Relaxed crystal structures

Fe6SiP2 (P-6), relaxed in r2SCAN:
{"group": "P-6", "cell": {"a": 6.098, "c": 3.128}, "sites": [["Fe", "3j", 0.399, 0.0023, 0], ["Fe", "3k", 0.7355, -0.0084, 0.5], ["P", "1a", 0, 0, 0], ["P", "1d", "1/3", "2/3", 0.5], ["Si", "1f", "2/3", "1/3", 0.5]]}

TaFe4P2 (P42/mnm), relaxed in r2SCAN:
{"group": "P4_2/mnm", "cell": {"a": 6.79, "c": 3.645}, "sites": [["Ta", "2b", 0, 0, 0.5], ["Fe", "8i", 0.3388, 0.9087, 0], ["P", "4f", 0.2132, 0.2132, 0]]}

MgFe4P2 (Pnnm), relaxed in r2SCAN:
{"group": "Pnnm", "cell": {"a": 6.918, "b": 7.047, "c": 3.622}, "sites": [["Mg", "2a", 0, 0, 0], ["Fe", "4g", 0.1609, 0.4057, 0], ["Fe", "4g", 0.4325, 0.1665, 0], ["P", "4g", 0.2671, 0.7095, 0]]}

WFe5P3 (Amm2), relaxed in r2SCAN:
{"group": "Amm2", "cell": {"a": 3.221, "b": 10.73, "c": 6.258}, "sites": [["W", "2a", 0, 0, 0.413], ["Fe", "4d", 0, 0.1908, 0.7939], ["Fe", "2b", 0.5, 0, 0.7656], ["Fe", "4e", 0.5, 0.137, 0.1329], ["P", "2a", 0, 0, 0.0209], ["P", "4e", 0.5, 0.3326, 0.0022]]}

WFeP (P-62m), relaxed in r2SCAN:
{"group": "P-62m", "cell": {"a": 5.784, "c": 3.766}, "sites": [["W", "3f", 0.4169, 0, 0], ["Fe", "3g", 0.7467, 0, 0.5], ["P", "1a", 0, 0, 0], ["P", "2d", "1/3", "2/3", 0.5]]}

TaFe6P4 (P-6m2), relaxed in r2SCAN:
{"group": "P-6m2", "cell": {"a": 6.519, "c": 3.478}, "sites": [["Ta", "1a", 0, 0, 0], ["Fe", "3j", 0.5397, 0.4603, 0], ["Fe", "3k", 0.1994, 0.8006, 0.5], ["P", "3k", 0.8189, 0.1811, 0.5], ["P", "1c", "1/3", "2/3", 0]]}

WFe2P (I-42m), relaxed in r2SCAN:
{"group": "I-42m", "cell": {"a": 9.38, "c": 4.629}, "sites": [["W", "8f", 0.3529, 0, 0], ["Fe", "8i", 0.0907, 0.0907, 0.2174], ["Fe", "8i", 0.2025, 0.2025, 0.7385], ["P", "8g", 0.2761, 0, 0.5]]}

WFe3P2 (Pmn21), relaxed in r2SCAN:
{"group": "Pmn2_1", "cell": {"a": 3.524, "b": 5.902, "c": 6.682}, "sites": [["W", "2a", 0, 0.7754, 0.165], ["Fe", "2a", 0, 0.2731, 0.3309], ["Fe", "2a", 0, 0.8884, 0.5634], ["Fe", "2a", 0, 0.4031, 0.9367], ["P", "2a", 0, 0.0254, 0.8756], ["P", "2a", 0, 0.526, 0.6261]]}

WFe3P2 (P21/m), relaxed in r2SCAN:
{"group": "P2_1/m", "cell": {"a": 5.935, "b": 3.512, "c": 6.713, "beta": 90.2}, "sites": [["W", "2e", 0.0266, 0.25, 0.1712], ["Fe", "2e", 0.525, 0.25, 0.3329], ["Fe", "2e", 0.1443, 0.25, 0.5597], ["Fe", "2e", 0.645, 0.25, 0.9354], ["P", "2e", 0.2801, 0.25, 0.8689], ["P", "2e", 0.7673, 0.25, 0.6199]]}

WFe2CoP2 (Pmn21), relaxed in revTPSS:
{"group": "Pmn2_1", "cell": {"a": 3.575, "b": 5.73, "c": 6.567}, "sites": [["W", "2a", 0, 0.773, 0.165], ["Fe", "2a", 0, 0.287, 0.3282], ["Fe", "2a", 0, 0.8954, 0.552], ["Co", "2a", 0, 0.3931, 0.9329], ["P", "2a", 0, 0.0082, 0.8677], ["P", "2a", 0, 0.5265, 0.6178]]}

WFe2CoP2 (Pmn21), relaxed in revTPSS:
{"group": "Pmn2_1", "cell": {"a": 3.617, "b": 5.663, "c": 6.538}, "sites": [["W", "2a", 0, 0.7721, 0.165], ["Fe", "2a", 0, 0.2881, 0.3294], ["Co", "2a", 0, 0.8948, 0.5557], ["Fe", "2a", 0, 0.3924, 0.9314], ["P", "2a", 0, 0.0064, 0.8699], ["P", "2a", 0, 0.5231, 0.616]]}

WFe2CoP2 (Pmn21), relaxed in r2SCAN:
{"group": "Pmn2_1", "cell": {"a": 3.492, "b": 5.977, "c": 6.703}, "sites": [["W", "2a", 0, 0.7798, 0.165], ["Fe", "2a", 0, 0.2677, 0.3301], ["Fe", "2a", 0, 0.8864, 0.5654], ["Co", "2a", 0, 0.4058, 0.9354], ["P", "2a", 0, 0.0272, 0.8755], ["P", "2a", 0, 0.5233, 0.6253]]}
